Relaxed surfaces of Sc4ZrN4 (I4/m)

Miller indices refer to the conventional cell with roughly a = 7.2 Å, c = 4.5 Å. A slab's termination, or an adsorbate's site, needn't be the most stable one. Unless it was free, the lattice is the bulk crystal's, which may come from another functional.

A (001) slab (16 N, 16 Sc and 4 Zr atoms), relaxed in RPBE:
36
Lattice="7.2605 0 0 0 7.2605 0 0 0 21.8279" pbc="T T F"
Zr 0 0 7.463
N 5.13 0.71 7.494
N 0.71 2.131 7.494
N 6.55 5.13 7.494
N 2.131 6.55 7.494
Sc 2.826 1.342 7.582
Sc 5.919 2.826 7.582
Sc 1.342 4.434 7.582
Sc 4.434 5.919 7.582
N 2.903 1.448 9.745
N 5.813 2.903 9.745
Zr 3.63 3.63 9.74
N 1.448 4.358 9.745
N 4.358 5.813 9.745
Sc 4.997 0.786 9.799
Sc 0.786 2.263 9.799
Sc 6.475 4.997 9.799
Sc 2.263 6.475 9.799
Sc 2.845 1.367 12.028
Sc 5.893 2.845 12.028
Sc 1.367 4.416 12.028
Sc 4.416 5.893 12.028
Zr 0 0 12.088
N 5.078 0.728 12.082
N 0.728 2.182 12.082
N 6.533 5.078 12.082
N 2.182 6.533 12.082
Sc 4.972 0.804 14.245
Sc 0.804 2.288 14.245
Sc 6.457 4.972 14.245
Sc 2.288 6.457 14.245
N 2.92 1.5 14.334
N 5.761 2.92 14.334
N 1.5 4.34 14.334
N 4.34 5.761 14.334
Zr 3.63 3.63 14.364

A (001) slab with N added as an adsorbate (17 N, 16 Sc and 4 Zr atoms), relaxed in RPBE with the first 18 atoms held:
37
Lattice="7.2605 0 0 0 7.2605 0 0 0 21.8279" pbc="T T F"
Zr 0 0 6.213
N 5.13 0.71 6.244
N 0.71 2.131 6.244
N 6.55 5.13 6.244
N 2.131 6.55 6.244
Sc 2.826 1.342 6.332
Sc 5.919 2.826 6.332
Sc 1.342 4.434 6.332
Sc 4.434 5.919 6.332
Sc 4.997 0.786 8.549
N 2.903 1.448 8.495
Sc 0.786 2.263 8.549
N 5.813 2.903 8.495
Zr 3.63 3.63 8.49
N 1.448 4.358 8.495
Sc 6.475 4.997 8.549
N 4.358 5.813 8.495
Sc 2.263 6.475 8.549
N 5.085 0.725 10.834
Sc 2.867 1.378 10.789
N 0.725 2.176 10.834
Sc 5.883 2.867 10.789
Sc 1.378 4.393 10.789
N 6.535 5.085 10.834
Sc 4.393 5.883 10.789
N 2.176 6.535 10.834
Zr 0 0 10.896
N 0 0 13.012
Sc 5.058 0.76 13.001
Sc 0.76 2.203 13.001
Sc 6.501 5.058 13.001
Sc 2.203 6.501 13.001
N 2.927 1.507 13.074
N 5.754 2.927 13.074
Zr 3.631 3.63 13.142
N 1.507 4.334 13.074
N 4.334 5.754 13.074

A (001) slab with H added as an adsorbate (1 H, 16 N, 16 Sc and 4 Zr atoms), relaxed in RPBE with the first 18 atoms held:
37
Lattice="7.2605 0 0 0 7.2605 0 0 0 21.8279" pbc="T T F"
Zr 0 0 6.213
N 5.13 0.71 6.244
N 0.71 2.131 6.244
N 6.55 5.13 6.244
N 2.131 6.55 6.244
Sc 2.826 1.342 6.332
Sc 5.919 2.826 6.332
Sc 1.342 4.434 6.332
Sc 4.434 5.919 6.332
Sc 4.997 0.786 8.549
N 2.903 1.448 8.495
Sc 0.786 2.263 8.549
N 5.813 2.903 8.495
Zr 3.63 3.63 8.49
N 1.448 4.358 8.495
Sc 6.475 4.997 8.549
N 4.358 5.813 8.495
Sc 2.263 6.475 8.549
Zr 0 0 10.809
N 5.068 0.73 10.821
Sc 2.844 1.37 10.769
N 0.73 2.193 10.821
Sc 5.891 2.844 10.769
Sc 1.37 4.417 10.769
N 6.53 5.067 10.821
Sc 4.417 5.89 10.769
N 2.193 6.53 10.821
H 0 0 12.955
Sc 4.945 0.811 12.976
Sc 0.81 2.315 12.976
Sc 6.45 4.946 12.976
Sc 2.315 6.451 12.976
N 2.903 1.49 13.09
N 5.771 2.903 13.09
Zr 3.63 3.631 13.098
N 1.489 4.358 13.09
N 4.357 5.771 13.09

A (001) slab with OH added as an adsorbate (1 H, 16 N, 1 O, 16 Sc and 4 Zr atoms), relaxed in RPBE with the first 18 atoms held:
38
Lattice="7.2605 0 0 0 7.2605 0 0 0 21.8279" pbc="T T F"
Zr 0 0 6.213
N 5.13 0.71 6.244
N 0.71 2.131 6.244
N 6.55 5.13 6.244
N 2.131 6.55 6.244
Sc 2.826 1.342 6.332
Sc 5.919 2.826 6.332
Sc 1.342 4.434 6.332
Sc 4.434 5.919 6.332
Sc 4.997 0.786 8.549
N 2.903 1.448 8.495
Sc 0.786 2.263 8.549
N 5.813 2.903 8.495
Zr 3.63 3.63 8.49
N 1.448 4.358 8.495
Sc 6.475 4.997 8.549
N 4.358 5.813 8.495
Sc 2.263 6.475 8.549
N 5.077 0.725 10.835
Sc 2.856 1.385 10.792
N 0.724 2.184 10.834
Sc 5.875 2.856 10.793
Sc 1.386 4.404 10.793
N 6.536 5.076 10.836
Sc 4.404 5.875 10.793
N 2.183 6.535 10.835
Zr 0 7.26 10.835
Sc 4.968 0.802 12.993
Sc 0.8 2.288 12.989
Sc 6.455 4.969 12.993
Sc 2.293 6.46 12.992
N 2.913 1.491 13.056
N 5.765 2.917 13.055
N 1.497 4.341 13.065
N 4.345 5.77 13.053
Zr 3.626 3.629 13.498
O 3.655 3.629 15.493
H 3.056 3.604 16.25

A (001) slab with OH added as an adsorbate (1 H, 16 N, 1 O, 16 Sc and 4 Zr atoms), relaxed in RPBE with the first 18 atoms held:
38
Lattice="7.2605 0 0 0 7.2605 0 0 0 21.8279" pbc="T T F"
Zr 0 0 6.213
N 5.13 0.71 6.244
N 0.71 2.131 6.244
N 6.55 5.13 6.244
N 2.131 6.55 6.244
Sc 2.826 1.342 6.332
Sc 5.919 2.826 6.332
Sc 1.342 4.434 6.332
Sc 4.434 5.919 6.332
Sc 4.997 0.786 8.549
N 2.903 1.448 8.495
Sc 0.786 2.263 8.549
N 5.813 2.903 8.495
Zr 3.63 3.63 8.49
N 1.448 4.358 8.495
Sc 6.475 4.997 8.549
N 4.358 5.813 8.495
Sc 2.263 6.475 8.549
Zr 0 0 10.767
N 5.081 0.725 10.839
Sc 2.848 1.372 10.766
N 0.726 2.18 10.839
Sc 5.888 2.848 10.766
Sc 1.372 4.413 10.766
N 6.535 5.08 10.839
Sc 4.413 5.888 10.766
N 2.18 6.535 10.839
Sc 4.954 0.812 12.975
Sc 0.811 2.308 12.975
Sc 6.448 4.952 12.975
Sc 2.308 6.449 12.975
N 2.911 1.501 13.086
N 5.759 2.911 13.084
Zr 3.63 3.63 13.114
N 1.5 4.349 13.086
N 4.349 5.76 13.085
O 7.259 0.001 13.404
H 0.002 7.258 14.383

A (101) slab (12 N, 12 Sc and 3 Zr atoms), relaxed in r2SCAN:
27
Lattice="5.5617 0 0 0.91 5.4868 0 0 0 25.6105" pbc="T T F"
Sc 5.637 3.038 7.629
N 4.768 4.893 8.053
Sc 2.853 1.32 8.311
N 1.777 3.492 8.655
Zr 0.066 0.065 8.898
N 4.631 2.084 9.274
Sc 3.598 4.065 9.668
N 1.906 0.652 10.105
Sc 0.976 2.599 10.526
Sc 3.715 1.384 11.328
N 2.808 3.316 11.663
Sc 1.961 5.359 12.078
N 5.579 1.921 12.43
Zr 4.652 3.944 12.805
N 2.814 0.479 13.18
Sc 1.78 2.528 13.532
N 0.934 4.572 13.948
Sc 4.678 1.017 14.283
Sc 2.766 5.288 15.085
N 0.926 1.749 15.505
Sc 5.706 3.823 15.942
N 3.762 0.316 16.336
Zr 2.766 2.336 16.713
N 1.964 4.396 16.955
Sc 5.54 1.081 17.299
N 4.535 2.995 17.558
Sc 3.667 4.849 17.981

A (132) slab (28 N, 28 Sc and 7 Zr atoms), relaxed in r2SCAN with the first 26 atoms held:
63
Lattice="5.5617 0 0 -1.9217 13.0849 0 0 0 27.3447" pbc="T T F"
Sc 0.045 9.391 11.543
N 3.657 2.861 11.606
Sc 2.69 11.066 11.847
N 0.897 4.407 11.926
N 3.653 6.018 12.219
Sc -0.062 12.443 12.299
N 0.893 7.563 12.539
Sc 4.505 1.033 12.603
Zr 1.82 2.588 12.873
Sc 4.696 4.143 13.143
N 0.825 10.698 13.206
Sc 1.78 5.818 13.446
N 3.627 12.243 13.526
N 2.743 0.77 13.819
Sc -0.972 7.195 13.898
N -0.017 2.315 14.139
Sc 1.674 8.87 14.202
Zr -1.012 10.425 14.472
Sc 1.865 11.979 14.742
N -0.085 5.45 14.805
Sc 0.87 0.57 15.046
N 2.717 6.995 15.126
N -0.089 8.606 15.418
Sc 3.68 1.946 15.498
N 2.713 10.151 15.738
Sc 0.764 3.621 15.802
Sc 1.049 1.958 7.682
Sc 3.799 3.723 8.009
N 1.778 0.286 8.596
N 4.808 1.9 8.742
N 2.008 3.259 8.968
Sc 3.58 9.795 9.249
Sc 0.825 11.603 9.408
N 4.514 4.83 9.473
Zr 3.626 12.999 9.566
Sc 2.948 1.537 9.948
N -1.146 8.186 10.196
Sc 0.032 3.25 10.29
N 1.858 9.674 10.364
N -0.973 11.202 10.551
Sc 2.77 4.595 10.68
Sc -0.245 6.314 10.834
N 1.777 12.797 10.918
Zr 2.658 7.811 11.255
Zr 3.713 5.233 16.155
N 4.612 0.223 16.416
Sc 0.996 6.7 16.402
Sc 3.592 8.42 16.66
N 1.786 1.819 16.787
N 4.503 3.342 16.982
Sc 0.823 9.867 16.985
N 1.942 4.833 17.147
Sc 3.479 11.463 17.402
Zr 0.849 13.067 17.761
Sc 0.01 1.383 17.939
N 1.635 8.147 18.029
Sc 2.781 3.205 18.092
N -1.106 9.615 18.385
N 1.656 11.189 18.608
N -0.939 12.703 18.758
Zr -0.061 7.947 19.135
Sc 2.531 9.453 19.457
Sc -0.139 11.048 19.716

A (112) slab (20 N, 20 Sc and 5 Zr atoms), relaxed in r2SCAN:
45
Lattice="5.5617 0 0 0 10.1728 0 0 0 25.6052" pbc="T T F"
Sc 3.24 0.874 7.572
N 4.005 9.222 8.015
N 4.808 1.808 8.439
Sc 4.803 7.337 8.361
Zr 0.288 10.163 8.561
Sc 0.916 2.989 9.133
N 0.958 8.117 9.149
N 2.021 1.05 9.361
Sc 1.887 6.09 9.658
Sc 2.792 9.068 9.876
N 2.783 4.117 9.99
N 3.747 7.105 10.217
Sc 3.722 2.182 10.284
Zr 4.618 5.083 10.672
N 0.036 3.056 11.094
Sc 0.083 8.066 11.202
Sc 1.062 1.024 11.607
N 0.963 6.11 11.575
Sc 1.788 4.043 11.961
N 1.902 9.161 11.983
N 2.818 2.009 12.376
Sc 2.803 7.237 12.412
Zr 3.742 0 12.803
Sc 4.68 2.936 13.194
N 4.665 8.164 13.23
N 0.02 1.012 13.622
Sc 0.134 6.129 13.644
N 0.959 4.063 14.03
Sc 0.859 9.149 13.998
Sc 1.839 2.107 14.403
N 1.885 7.116 14.511
Zr 2.866 5.09 14.933
Sc 3.762 7.99 15.321
N 3.736 3.067 15.388
N 4.701 6.056 15.615
Sc 4.691 1.105 15.729
Sc 0.034 4.083 15.947
N 5.463 9.123 16.244
N 0.963 2.056 16.457
Sc 1.006 7.184 16.472
Zr 1.634 0.01 17.045
Sc 2.681 2.836 17.244
N 2.675 8.365 17.166
N 3.479 0.951 17.591
Sc 4.243 9.299 18.034

A (201) slab (32 N, 32 Sc and 8 Zr atoms), relaxed in r2SCAN:
72
Lattice="7.1932 0 0 0 11.5205 0 0 0 26.9289" pbc="T T F"
Sc 4.106 10.531 7.66
Sc 4.931 2.203 7.898
N 2.106 10.999 8.174
Zr 0.127 0.048 8.505
N 2.959 2.663 8.487
Sc 0.835 3.032 8.872
N 5 0.407 9.047
N 4.159 9.045 8.962
Sc 1.277 6.287 9.303
N 5.704 3.461 9.369
Sc 2.222 9.399 9.561
Sc 2.84 0.878 9.665
Zr 3.621 4.102 9.818
N 6.577 6.691 9.905
Sc 4.474 7.256 10.108
N 0.713 1.329 10.181
N 1.415 4.477 10.398
Sc 4.963 10.275 10.591
Sc 5.846 1.736 10.77
N 2.09 7.56 10.753
Sc 6.387 4.808 10.916
N 2.883 10.682 11.167
Zr 7.167 8.051 11.386
N 4.318 5.349 11.56
Sc 0.762 11.177 11.774
N 5.061 8.459 11.881
Sc 1.341 2.724 11.97
Sc 2.284 5.762 12.127
N 5.741 0.054 12.262
Sc 2.822 8.846 12.449
N 6.478 3.144 12.465
Zr 3.602 0.477 12.817
Sc 4.369 3.639 13.078
N 0.709 9.368 13.097
Sc 4.946 6.728 13.314
N 1.449 0.938 13.372
N 2.148 4.041 13.557
Sc 5.844 9.772 13.615
N 2.888 7.132 13.832
Sc 6.421 1.341 13.851
Zr 7.188 4.503 14.112
N 4.312 1.836 14.464
Sc 0.775 7.654 14.48
N 5.049 4.926 14.667
Sc 1.313 10.739 14.802
Sc 2.256 2.256 14.959
N 5.729 8.041 15.048
Sc 2.835 5.324 15.155
N 6.472 11.151 15.369
Zr 3.623 8.45 15.542
N 0.713 5.818 15.762
Sc 4.403 0.172 16.013
Sc 4.944 3.243 16.159
N 1.507 8.94 16.176
Sc 5.827 6.225 16.337
N 2.182 0.503 16.531
N 2.883 3.651 16.748
Sc 6.316 9.244 16.821
N 4.213 9.809 17.024
Zr 7.169 0.878 17.111
Sc 0.757 4.102 17.264
Sc 1.375 7.101 17.368
N 5.086 1.518 17.56
Sc 2.32 10.214 17.626
N 5.79 4.572 17.882
N 6.631 7.455 17.967
Sc 2.762 1.948 18.056
N 0.638 2.317 18.442
Zr 3.47 4.931 18.424
N 1.49 5.501 18.755
Sc 5.859 2.777 19.031
Sc 6.684 5.969 19.269

A (121) slab (16 N, 16 Sc and 4 Zr atoms), relaxed in r2SCAN with the first 13 atoms held:
36
Lattice="5.5617 0 0 2.73 7.9981 0 0 0 25.4212" pbc="T T F"
N 3.657 3.19 11.392
N 6.459 4.768 11.397
N 3.653 6.406 11.361
N 6.455 7.983 11.366
Sc 4.696 4.753 12.641
Sc 7.342 6.455 12.604
Sc 4.505 1.598 12.734
Zr 1.82 3.176 12.687
Sc 4.59 7.894 12.771
N 2.743 1.583 13.978
N 5.545 3.161 13.983
N 5.477 6.366 14.009
N 2.717 7.944 14.014
Sc 1.008 1.533 7.731
Sc 3.765 3.319 7.702
N 1.985 3.061 8.738
N 4.773 1.685 8.786
N 4.506 4.689 8.912
N 1.721 0.108 8.95
Sc 5.338 6.394 9.946
Sc 2.918 1.544 10.035
Sc 5.572 3.307 10.033
Zr 8.245 7.938 10.049
Sc 2.76 4.699 10.141
Sc 0.861 1.637 15.229
Sc 3.661 3.114 15.26
Sc 6.551 7.902 15.314
Sc 6.312 4.786 15.35
Zr 3.698 6.415 15.38
N 7.481 6.223 16.449
N 4.474 1.647 16.628
N 4.498 4.729 16.58
N 1.733 3.139 16.694
Sc 2.705 4.815 17.702
Zr 2.779 1.659 17.75
Sc 5.373 3.21 17.765

A (001) slab with O added as an adsorbate (16 N, 1 O, 16 Sc and 4 Zr atoms), relaxed in r2SCAN with the first 18 atoms held:
37
Lattice="7.1932 0 0 0 7.1932 0 0 0 21.7491" pbc="T T F"
Zr 0 0 6.19
N 5.079 0.705 6.252
Sc 2.809 1.333 6.326
N 0.705 2.114 6.252
Sc 5.86 2.809 6.326
Sc 1.333 4.384 6.326
N 6.488 5.079 6.252
Sc 4.384 5.86 6.326
N 2.114 6.488 6.252
Sc 4.952 0.777 8.523
N 2.874 1.429 8.47
Sc 0.777 2.242 8.523
N 5.764 2.874 8.47
Zr 3.597 3.597 8.466
N 1.429 4.319 8.47
Sc 6.416 4.952 8.523
N 4.319 5.764 8.47
Sc 2.242 6.416 8.523
Sc 2.835 1.363 10.726
Sc 5.83 2.834 10.726
Sc 1.363 4.358 10.726
Sc 4.358 5.83 10.726
Zr 0 -0.001 10.773
N 5.035 0.718 10.789
N 0.718 2.157 10.789
N 6.475 5.035 10.789
N 2.158 6.475 10.789
Sc 4.98 0.759 12.913
Sc 0.76 2.213 12.913
Sc 6.433 4.979 12.913
Sc 2.214 6.432 12.913
N 2.887 1.477 13
N 5.716 2.886 13
N 1.478 4.305 13
N 4.306 5.715 13
O 0 7.192 12.958
Zr 3.597 3.596 13.058

A (001) slab (16 N, 16 Sc and 4 Zr atoms), relaxed in r2SCAN:
36
Lattice="7.1932 0 0 0 7.1932 0 0 0 21.7491" pbc="T T F"
Zr 0 0 7.443
N 5.079 0.705 7.504
N 0.705 2.114 7.504
N 6.488 5.079 7.504
N 2.114 6.488 7.504
Sc 2.809 1.333 7.577
Sc 5.86 2.809 7.577
Sc 1.333 4.384 7.577
Sc 4.384 5.86 7.577
N 2.874 1.429 9.719
N 5.764 2.874 9.719
Zr 3.597 3.597 9.716
N 1.429 4.319 9.719
N 4.319 5.764 9.719
Sc 4.951 0.777 9.773
Sc 0.777 2.242 9.773
Sc 6.416 4.951 9.773
Sc 2.242 6.416 9.773
Zr 0 0 12.033
N 5.026 0.722 12.03
Sc 2.82 1.355 11.976
N 0.722 2.167 12.03
Sc 5.838 2.82 11.976
Sc 1.355 4.374 11.976
N 6.471 5.026 12.03
Sc 4.374 5.838 11.976
N 2.167 6.471 12.03
Sc 4.929 0.787 14.172
N 2.891 1.483 14.245
Sc 0.787 2.264 14.172
N 5.711 2.891 14.245
N 1.483 4.302 14.245
Sc 6.406 4.929 14.172
N 4.302 5.711 14.245
Sc 2.264 6.406 14.172
Zr 3.597 3.597 14.307
